Computed properties of Hf2Cl4I3Br (P1)

Hf2Cl4I3Br was modelled from HfCl2Br2 (P2/c; itself a constructed crystal) by replacing 75% of the Br by I in an ordered pattern.

Method
Structure relaxed by HSE06+D3 in the program VASP. Relaxed separately: r2SCAN+D3(BJ) (our DFT code) and the machine-learned potential PET-OMat-S+D3(BJ).

Computing times, on virtual CPUs of a shared AMD EPYC server
Method | k-points | One run
HSE06+D3 (VASP) | 2×2×2 | not given
r2SCAN+D3(BJ) (our DFT code) | 5×4×5 | 5 min on 1 CPU
HSEsol (our DFT code) | 3×2×3 | 93 s on 2 CPUs
PET-OMat-S+D3(BJ) | n/a | under 1 s on 1 CPU
One run is the wall time to compute the 10-atom cell from scratch, at fixed geometry with those k-points, plus any analysis of its bands, orbitals and charges, which differs between methods. Semilocal runs correct the energies, forces and stresses of HSE06+D3 (VASP) for a coarse k-mesh, and a single run's time leaves them out.

Spin-orbit coupling is left out of the properties listed below, though the crystal holds I. The formation energy's elemental references include the Br2 molecule and the I2 molecule. HSE06+D3 (VASP): In tests on layered crystals, this functional mostly had a layer's own lattice within 1%, but put the layers 2 to 3% too far apart. The HSE06+D3 k-mesh is coarse, which can put its gap about 0.1 eV off.

Properties
Property | HSE06+D3 | r2SCAN+D3(BJ) | PET-OMat-S+D3(BJ)
Band gap (eV) | 3.47 | 2.75 | n/a
Formation energy (eV/atom) | n/a | −1.800 | −1.744
Volume per atom (Å³) | 35.80 | 34.10 | 33.51
Bulk modulus (GPa) | n/a | n/a | 10

In HSE06+D3 the gap is nearly direct; the valence edge is mainly I p; the conduction edge is mainly Hf d.

Stability
At 0 K, HSE06+D3 finds no imaginary vibration at the zone centre.

Structure
The crystal is triclinic (P1). Its primitive cell in JSON:
{"lattice_angstrom": [[6.6116, 0.054, 0.1879], [0.0681, 8.83, 0.0278], [-1.2949, 0.0096, 6.0953]], "species": ["Cl", "Cl", "Cl", "Cl", "I", "I", "I", "Br", "Hf", "Hf"], "fractional": [[0.2087, 0.084, 0.9674], [0.7958, 0.9117, 0.0358], [0.7927, 0.084, 0.5348], [0.2125, 0.9115, 0.4682], [0.2602, 0.3367, 0.4599], [0.7422, 0.6615, 0.5417], [0.7257, 0.3344, 0.0368], [0.2575, 0.6801, 0.9523], [0.999, 0.1354, 0.2502], [0.0058, 0.8608, 0.753]]}